Relaxed structures: amorphous Ge46As11Te43

A learned potential made each cell by melting and quenching, and DFT then relaxed it at 0 K.

A cell of the glass, with its volume free (As10Ge45Te42), relaxed in r2SCAN+rVV10:
97
Lattice="14.0915 0 0 0 14.0915 0 0 0 14.0915" pbc="T T T"
Te 5.328 9.438 0.011
Te 7.203 13.682 0.327
Ge 12.556 13.271 0.355
As 0.741 0.226 0.739
Te 12.066 3.132 0.676
Ge 12.821 10.709 0.816
Ge 7.563 7.839 0.927
Ge 3.754 6.886 1.223
Te 10.782 7.077 1.312
Te 1.336 10.232 1.482
Te 6.091 5.627 1.882
Ge 8.93 12.102 1.954
Ge 0.026 6.209 2.346
Te 2.31 4.718 2.374
Ge 1.614 12.672 2.364
Te 10.897 14.057 2.353
Te 7.095 2.275 2.853
Ge 4.44 1.912 3.038
Ge 12.604 4.303 2.971
Te 11.262 10 3.009
Te 4.221 13.124 3.074
Te 4.205 9.534 3.74
Ge 0.501 8.025 4.111
Te 13.961 2.427 4.183
Te 10.312 4.991 4.225
Ge 11.587 12.242 4.271
Te 7.679 12.441 4.363
As 2.876 7.384 4.536
Te 0.165 12.822 4.596
Ge 6.331 7.3 4.694
Ge 7.931 0.922 4.883
As 10.336 1.174 5.23
Te 8.557 8.744 5.273
Ge 0.626 10.301 5.456
Ge 4.695 2.224 5.582
Ge 11.386 7.322 5.609
Ge 3.736 12.933 5.845
Te 7.096 4.925 5.985
Te 13.917 6.206 5.987
As 4.494 4.574 6.236
Ge 3.286 10.38 6.187
Ge 10.829 3.345 6.254
Ge 10.309 11.432 6.432
Ge 13.346 3.25 6.65
Te 2.581 1.108 6.788
As 6.709 1.649 6.906
As 5.235 7.902 6.922
As 2.789 7.995 6.939
As 5.781 10.228 7.124
Te 12.705 10.178 7.136
Ge 10.63 13.844 7.243
Te 5.953 13.309 7.423
Te 13.047 0.692 7.764
Ge 8.366 7.948 7.838
Te 10.638 6.606 8.153
Ge 1.53 3.903 8.369
Ge 9.548 3.942 8.413
As 4.111 4.74 8.674
Ge 6.27 6.589 8.76
Te 8.762 10.323 9.047
Te 2.455 11.821 9
Ge 3.896 0.166 9.147
Te 8.959 0.775 9.065
Ge 4.769 10.579 9.366
Ge 13.695 8.277 9.573
Te 11.771 3.515 9.998
Te 5.545 3.085 10.147
Te 0.988 5.955 10.119
Ge 0.29 0.001 10.254
Ge 7.791 4.56 10.363
Te 4.728 8.179 10.441
Te 1.816 2.253 10.496
Te 12.252 11.928 10.522
Ge 10.428 9.988 11.04
Ge 10.474 1.429 11.111
Te 5.847 12.325 11.245
As 11.767 7.919 11.34
Te 1.427 9.262 11.35
Ge 11.237 5.467 11.891
Ge 6.879 9.303 11.858
Ge 12.448 0.147 12.021
Ge 13.701 5.118 12.232
Ge 8.468 12.891 12.167
Te 8.476 2.65 12.353
Te 7.829 6.778 12.497
Ge -0.001 11.097 12.515
Te 1.78 13.157 12.664
Ge 0.187 2.757 12.842
Te 3.665 5.645 12.79
Te 9.273 10.533 13.317
Ge 5.902 4.224 13.498
Ge 12.245 8.477 13.75
Te 0.479 7.103 13.925
Te 4.277 1.916 14.008
Ge 2.306 3.617 13.98
Ge 9.924 4.791 14.007
Ge 4.931 12.16 13.992

A cell of the glass, with its volume free (As12Ge46Te43), relaxed in r2SCAN+rVV10:
101
Lattice="14.457 0 0 0 14.457 0 0 0 14.457" pbc="T T T"
As 1.483 8.845 0.632
Ge 13.653 7.659 0.655
Te 8.691 7.744 0.8
Ge 3.498 3.978 1.039
Te 0.697 0.55 1.065
Ge 4.007 7.571 1.074
As 13.811 5.192 1.233
Ge 10.399 9.827 1.337
As 11.394 4.609 1.602
Ge 6.928 10.886 1.631
As 12.107 2.2 1.694
Ge 1.509 11.098 1.736
Ge 3.28 14.163 1.702
Te 5.761 5.411 1.781
Te 6.483 13.428 2.13
Te 8.1 2.976 2.359
Ge 1.357 3.619 2.563
Ge 10.059 1.241 2.704
Ge 9.355 13.233 2.669
Te 12.332 8.537 2.803
Te 5.088 9.424 2.839
Te 3.863 2.027 2.994
Ge 13.883 10.766 3.087
Ge 7.352 7.825 3.289
Te 2.207 6.036 3.573
Te 8.779 10.296 3.554
Te 12.396 12.909 3.637
Ge 2.978 11.558 3.896
Ge 4.642 4.948 4.318
Ge 6.192 0.571 4.511
Ge 12.146 3.954 4.786
Te 1.192 9.654 4.813
Ge 8.502 3.509 4.894
Te 1.555 13.742 4.925
Te 0.107 2.872 5.164
Te 10.531 1.798 5.321
Te 9.408 5.976 5.293
Te 5.203 7.19 5.804
Te 7.761 13.322 5.886
Ge 4.091 14.101 5.908
Ge 1.271 5.288 6.03
Te 13.567 6.837 6.108
Ge 11.206 12.814 6.133
Te 6.46 2.726 6.406
Te 11.977 10.231 6.549
Ge 7.539 6.853 6.973
Te 4.378 11.746 7.133
Ge 0.498 12.598 7.14
Ge 12.413 4.773 7.218
Ge 0.122 10.08 7.35
Te 8.212 9.365 7.514
Te 13.006 14.232 7.648
Ge 7.749 0.711 7.801
Ge 2.552 7.046 7.811
Te 3.287 0.983 8.196
As 7.208 5.159 8.642
Ge 2.502 12.933 8.577
Te 14.186 3.331 8.73
Te 3.557 4.744 8.845
Ge 10.726 9.668 8.996
Te 9.989 1.923 9.244
Ge 5.724 0.509 9.346
Te 4.491 8.646 9.302
Te 11.391 5.908 9.517
Te 9.392 11.975 9.634
Te 0.625 7.256 9.884
Ge 5.438 6.233 10.066
Ge 7.301 9.882 10.059
Ge 12.03 3.404 10.245
Te 13.378 11.261 10.197
Ge 8.901 5.504 10.345
Ge 11.663 13.379 10.348
As 5.503 12.713 10.51
Ge 1.432 4.759 10.664
As 3.15 12.026 10.762
Te 6.067 2.556 10.985
Ge 8.677 3.02 11.324
Te 0.592 0.923 11.399
Te 8.593 7.89 11.438
Ge 2.643 8.125 11.486
Ge 2.237 13.615 12.414
Ge 5.899 6.158 12.633
Ge 13.621 10.258 12.575
Ge 12.25 3.4 12.688
Te 3.146 5.762 12.94
Te 12.242 8.096 12.945
As 1.575 10.004 12.957
Te 6.017 13.144 13.046
Ge 11.762 13.467 13.034
As 3.615 2.824 13.283
Te 5.224 8.721 13.317
As 14.341 4.461 13.373
Te 8.949 1.215 13.455
Ge 1.192 2.338 13.555
Te 10.465 5.05 13.633
As 4.007 0.289 13.749
Ge 7.662 9.845 13.78
Ge 11.568 1.362 13.885
Ge 0.945 12.548 14.229
As 13.088 11.861 14.336
Te 9.508 12.859 14.38

A cell of the glass, with its volume free (As10Ge45Te42), relaxed in r2SCAN+rVV10:
97
Lattice="14.1763 0 0 0 14.1763 0 0 0 14.1763" pbc="T T T"
Ge 3.387 5.811 0.143
Ge 8.038 13.6 0.598
Ge 4.577 0.216 0.701
Te 5.064 7.714 0.806
Te 13.628 10.917 0.985
As 2.31 13.538 1.131
Te 9.561 1.643 1.341
Te 0.068 3.293 1.264
Te 10.673 5.298 1.622
Ge 9.455 9.411 1.59
Te 10.06 12.04 1.818
Ge 11.609 8.001 2.007
Te 6.434 3.981 2.102
Ge 8.144 6.095 2.055
Ge 2.093 4.947 2.199
Ge 1.184 1.141 2.426
Te 1.221 7.438 2.466
Te 6.25 14.026 2.675
Te 7.246 9.844 2.956
Te 13.391 13.8 3.279
Ge 7.985 2.159 3.542
Te 3.42 10.846 3.664
Ge 10.055 3.973 3.911
Ge 12.644 10.662 4.219
Te 3.032 1.505 4.308
Ge 2.836 8.356 4.392
Ge 2.694 4.059 4.482
As 5.188 7.512 4.482
Te 11.204 8.445 4.626
Te 8.617 6.176 4.788
Te 12.561 3.548 4.925
Ge 12.5 0.969 5.349
Ge 8.25 10.606 5.257
Ge 10.549 11.619 5.434
Te 9.947 0.141 5.511
Ge 4.665 5.295 5.451
As 6.794 12.512 5.7
Ge 1.404 12.903 5.72
As 6.645 3.875 5.831
Ge 4.817 11.038 5.883
Te 13.957 6.686 6.098
Te 0.089 10.57 6.405
Ge 1.258 4.594 6.515
Ge 1.734 8.39 6.706
As 5.293 8.691 6.708
Te 5.174 1.85 6.843
As 7.744 8.832 6.909
Te 13.98 0.285 7.343
Te 10.05 5.428 7.57
Te 3.45 12.505 7.677
Te 3.455 5.58 7.75
Ge 7.64 4.537 8.038
Te 11.137 11.36 8.111
As 7.093 12.768 8.107
Ge 9.525 13.658 8.323
Ge 0.508 3.6 8.67
Ge 7.456 10.441 8.772
Te 7.794 2.014 8.854
Ge 4.599 3.254 9.118
Te 12.235 2.947 9.281
Ge 1.122 9.308 9.328
Ge 9.425 7.357 9.413
Te 12.95 7.426 9.389
Te 6.756 6.516 9.633
Te 2.279 2.04 9.75
Ge 3.22 10.998 9.976
Ge 0.528 5.603 10.123
Ge 9.572 10.459 10.1
Te 5.593 9.836 10.5
Te 2.532 7.231 10.67
Ge 10.961 0.092 10.756
Te 13.536 11.145 10.789
Te 5.358 0.687 10.901
Te 9.285 2.215 11.27
Te 8.791 12.702 11.342
Ge 0.085 1.052 11.727
Ge 3.789 12.871 11.688
Ge 11.707 3.728 11.812
Te 10.215 6.058 11.828
Ge 12.239 7.791 11.942
Ge 7.304 5.003 12.142
Ge 11.103 10.052 12.123
Ge 13.964 4.77 12.278
Te 4.675 4.259 12.458
As 1.698 13.605 12.919
As 1.312 2.971 13.023
Ge 0.78 11.296 12.974
Ge 1.785 7.472 13.237
Ge 5.645 1.826 13.262
Te 12.139 0.664 13.392
Te 8.315 9.329 13.369
Te 2.905 9.877 13.461
As 13.664 6.726 13.688
Te 5.352 12.178 13.693
Ge 11.661 12.095 13.801
Ge 7.315 6.907 13.926
Ge 7.763 3.063 14.004

A cell of the glass, with its volume free (As12Ge47Te44), relaxed in r2SCAN+rVV10:
103
Lattice="14.4681 0 0 0 14.4681 0 0 0 14.4681" pbc="T T T"
Ge 9.517 12.83 0.138
Ge 5.185 0.103 0.24
Ge 3.587 7.422 0.337
As 2.107 4.047 0.382
Ge 13.22 9.389 0.511
Ge 10.15 6.203 0.719
Ge 1.353 6.497 0.727
Te 4.139 9.861 0.728
Te 8.049 0.581 0.825
As 4.59 4.097 0.933
Te 0.651 11.057 1.118
Te 12.636 5.119 1.304
Te 8.179 10.829 1.396
Ge 13.576 13.564 1.376
Te 11.758 1.502 1.704
Ge 1.332 0.277 1.974
Te 8.504 4.805 2.25
Ge 7.269 7.232 2.229
Ge 1.269 2.751 2.37
Te 4.74 12.889 2.353
Te 11.621 8.906 2.516
Te 4.59 6.244 2.599
Ge 13.331 3.171 2.984
Te 1.081 7.192 3.226
Ge 12.966 6.797 3.314
Ge 8.265 14.243 3.301
Ge 7.053 12.021 3.463
As 12.015 12.622 3.512
Ge 10.688 0.253 3.787
Ge 2.799 14.026 3.951
Te 7.076 1.869 4.426
Te 4.493 9.454 4.428
Te 2.353 3.411 4.648
Te 8.501 8.272 4.561
As 10.406 11.057 4.689
Te 1.601 11.602 4.683
As 11.353 5.854 5.019
Ge 13.769 12.884 5.234
Ge 12.543 3.666 5.347
Ge 4.688 4.987 5.38
Ge 4.431 1.226 5.504
Ge 6.862 10.317 5.542
Te 0.321 0.783 5.619
As 11.115 1.632 5.801
Ge 7.027 6.476 5.963
As 14.013 8.854 5.957
Te 9.083 12.579 6.315
Ge 8.838 2.452 6.395
Ge 12.015 10.281 6.44
Te 2.841 6.419 6.762
Ge 12.472 7.102 6.832
Ge 4.12 8.667 6.873
Te 9.109 5.04 7.001
Te 4.893 13.342 7.076
Ge 2.357 12.415 7.204
Ge 14.23 3.347 7.352
As 13.029 12.222 7.449
Te 5.071 3.113 7.512
Ge 11.1 13.819 7.747
Te 6.59 8.387 7.852
Te 10.759 8.68 8.082
Ge 0.495 14.163 8.208
Ge 2.458 3.62 8.37
Te 0.62 9.058 8.408
As 2.927 10.294 8.371
Te 13.725 5.717 8.64
Te 8.321 1.276 8.781
Te 12.627 1.701 9.037
Ge 5.045 0.556 9.376
Te 2.335 1.154 9.64
Ge 11.242 4.536 9.659
As 6.572 5.294 9.721
Ge 5.732 10.731 9.693
Te 10.688 12.185 9.857
Ge 8.591 3.761 10.086
Te 2.459 5.101 10.762
Ge 13.341 10.146 10.833
Ge 7.409 7.397 10.87
Ge 9.451 14.228 10.929
Te 4.426 12.764 11.021
Te 10.234 6.741 11.134
Te 4.607 8.777 11.229
Te 8.097 10.37 11.248
Te 0.187 12.516 11.3
Ge 4.934 4.679 11.424
Ge 13.601 1.655 11.572
Te 12.655 4.192 12.029
Te 1.016 8.752 12.131
Te 4.877 2.209 12.327
Ge 2.115 2.518 12.429
As 8.144 12.753 12.492
Te 8.331 3.034 12.639
Te 11.322 0.527 12.724
Ge 10.178 4.853 13.038
Ge 6.044 9.939 13.207
Ge 2.078 11.171 13.208
Ge 5.809 12.57 13.246
Te 11.646 10.662 13.251
Ge 12.993 13.008 13.335
Ge 5.069 5.822 13.608
Te 7.339 7.172 13.645
As 13.952 7.361 13.741
Te 2.308 14.442 14.036

A cell of the glass, with its volume free (As10Ge45Te42), relaxed in r2SCAN+rVV10:
97
Lattice="14.2249 0 0 0 14.2249 0 0 0 14.2249" pbc="T T T"
Te 0.627 12.156 0.01
Ge 4.365 3.291 0.055
As 5.193 5.662 0.114
Te 7.021 9.366 0.053
Te 3.298 9.308 0.291
Te 5.056 12.905 0.271
Te 1.635 1.319 1.285
Ge 12.587 5.201 1.509
As 13.666 8.532 1.644
Ge 10.21 10.23 1.718
Ge 8.638 12.223 1.714
Ge 2.626 12.989 1.679
Ge 9.781 7.748 2.049
Ge 5.299 7.057 2.244
Te 10.981 3.124 2.287
Ge 4.263 2.386 2.38
Te 6.917 1.829 2.509
Ge 6.251 11.679 2.502
Te 0.558 4.442 2.884
Te 12.551 10.564 2.909
Ge 1.589 8.27 2.971
Te 10.242 13.911 2.958
Te 7.796 6.34 3.057
Te 4.241 4.812 3.621
Te 11.683 6.742 3.618
Ge 6.426 13.857 3.808
Ge 13.031 2.826 3.888
Te 1.707 10.852 3.983
Te 13.939 0.408 4.187
As 4.104 0.172 4.588
Ge 10.069 4.806 4.825
Ge 4.65 10.3 4.875
Ge 6.356 3.822 5.124
As 10.358 12.455 5.174
Te 7.548 10.305 5.257
Te 0.665 7.3 5.452
Ge 7.031 7.593 5.47
As 3.334 7.187 5.643
Ge 8.192 13.669 5.654
Ge 4.664 2.126 6.052
Ge 12.235 13.964 6.071
Te 8.82 1.957 6.229
Te 12.366 3.872 6.266
Ge 1.453 9.747 6.404
Te 4.133 12.489 6.444
Te 2.262 3.25 6.508
Ge 11.27 8.691 6.52
Te 9.263 6.779 6.798
As 3.803 9.136 7.072
Ge 11.202 1.659 7.292
Ge 3.366 5.507 7.395
Ge 6.516 13.132 7.535
Te 5.941 5.285 7.552
Te 0.057 13.135 7.586
Te 10.225 10.835 7.945
Ge 7.739 9.608 8.083
Ge 13.87 10.45 8.125
Te 5.324 1.121 8.466
Te 12.629 7.412 8.552
Ge 1.714 1.024 8.682
Ge 7.453 2.905 8.914
Te 6.582 11.581 9.583
Te 14.17 2.844 9.671
Te 9.826 4.621 9.741
Ge 2.718 6.211 9.738
Ge 11.367 1.691 9.866
Te 1.697 10.095 9.89
Ge 11.74 10.774 10.228
Te 3.587 3.789 10.488
Ge 10.921 6.892 10.495
Te 8.706 1.015 10.567
As 9.001 8.491 10.572
Te 4.597 7.702 10.816
Ge 6.196 3.754 11.003
As 0.579 6.407 10.993
Te 12.11 13.474 11.007
Te 2.349 14.202 11.332
Ge 14.041 8.846 11.401
Ge 0.445 12.267 11.437
As 9.605 10.644 11.63
Ge 10.302 2.98 11.874
Ge 0.74 1.983 12.04
Ge 6.841 5.574 12.541
Ge 8.148 7.655 12.667
Te 5.998 1.883 12.8
Te 12.062 6.24 12.813
Ge 5.053 10.696 12.844
Ge 2.386 3.674 12.855
Ge 3.585 7.073 13.148
As 1.43 5.922 13.229
Te 11.334 10.1 13.54
Te 8.898 13.489 13.659
Ge 11.579 13.113 13.776
Ge 0.654 9.515 13.862
Te 13.296 1.711 13.998
Te 8.605 4.177 14.033
Ge 9.823 6.537 14.1

A cell of the glass, with its volume free (As12Ge47Te44), relaxed in r2SCAN+rVV10:
103
Lattice="14.4166 0 0 0 14.4166 0 0 0 14.4166" pbc="T T T"
Te 0.299 6.022 0.146
Ge 6.97 10.579 0.196
As 12.42 2.99 0.329
Te 8.284 4.146 0.406
Te 3.866 5.254 0.648
Ge 9.297 10.119 0.819
Te 2.648 9.253 0.952
Ge 12.362 5.411 1.132
Ge 11.068 0.06 1.31
Te 13.201 10.383 1.295
Ge 7.224 1.952 1.547
Te 6.687 7.397 1.916
Ge 14.371 12.652 2.061
Te 9.655 12.354 2.228
Te 1.839 2.342 2.272
Ge 13.582 2.01 2.424
Ge 5.656 9.952 2.368
Te 6.002 13.505 2.407
Ge 9.212 8.386 2.698
Te 2.46 12.54 2.784
Te 9.557 1.518 3.154
Te 5.459 3.427 3.298
Ge 12.406 6.175 3.613
As 12.991 14.076 3.574
Te 0.333 7.566 3.852
Ge 4.937 0.848 4.097
Te 9.453 5.119 4.118
As 2.444 6.092 4.165
Ge 11.584 11.963 4.208
Te 7.805 10.249 4.293
Ge 8.099 13.691 4.271
Ge 2.404 0.32 4.387
Ge 1.513 3.816 4.449
Te 13.249 3.696 4.594
Te 3.61 9.844 4.863
As 6.502 6.946 5.285
Ge 8.211 3.051 5.442
Te 11.279 8.715 5.418
Ge 0.241 13.707 5.479
Ge 11.441 1.139 5.663
Ge 6.116 4.496 5.743
Ge 5.475 12.13 5.903
Te 14.031 11.154 6.142
Ge 10.128 6.491 6.198
Te 6.423 0.536 6.287
Te 10.306 13.084 6.289
As 2.525 2.583 6.394
Ge 4.522 7.92 6.383
As 2.549 6.485 6.614
Ge 9.094 9.919 6.691
Ge 2.102 10.904 6.792
Te 3.205 13.317 6.925
Ge 3.969 4.546 6.981
Te 13.782 5.232 7.544
Te 7.96 7.365 7.458
Te 13.483 0.62 7.591
Te 9.988 2.695 7.552
Ge 0.569 2.818 7.878
Ge 11.144 5.042 7.998
Te 6.334 11.059 8.391
Ge 4.866 8.886 8.617
Te 12.093 9.07 8.676
Te 2.346 9.592 9.07
Te 5.389 4.671 9.197
Te 8.572 14.077 9.388
Ge 3.894 12.317 9.64
As 10.163 12.217 10.092
Te 1.749 3.129 10.215
Te 4.87 0.475 10.257
Ge 13.465 6.124 10.287
As 10.28 7.903 10.302
As 10.971 5.553 10.416
Ge 5.225 7.054 10.368
Te 1.157 13.168 10.548
Te 13.531 10.417 10.63
Te 12.236 1.914 10.725
Te 8.211 3.144 10.887
Ge 13.831 3.893 11.373
Te 8.496 10.551 11.367
Te 2.858 7.124 11.537
Ge 7.292 0.485 11.615
As 7.225 6.893 11.892
Ge 1.161 1.041 11.989
Te 4.652 10.943 11.951
Ge 13.947 8.175 12.071
Ge 11.478 12.927 12.178
Ge 3.518 0.296 12.519
Ge 11.484 8.456 12.509
Ge 10.406 2.848 12.595
Ge 6.772 4.535 12.698
Ge 6.893 12.268 12.706
Ge 4.284 3.901 12.785
Ge 1.257 12.19 13.042
Ge 10.58 10.682 13.201
Te 9.635 0.248 13.424
As 0.203 3.508 13.713
Ge 6.337 8.255 13.797
Ge 0.551 9.838 13.824
As 3.606 12.55 13.765
Ge 3.946 7.555 13.866
Te 4.877 1.722 14.234
Te 10.437 6.716 14.201
Te 14.187 14.062 14.272
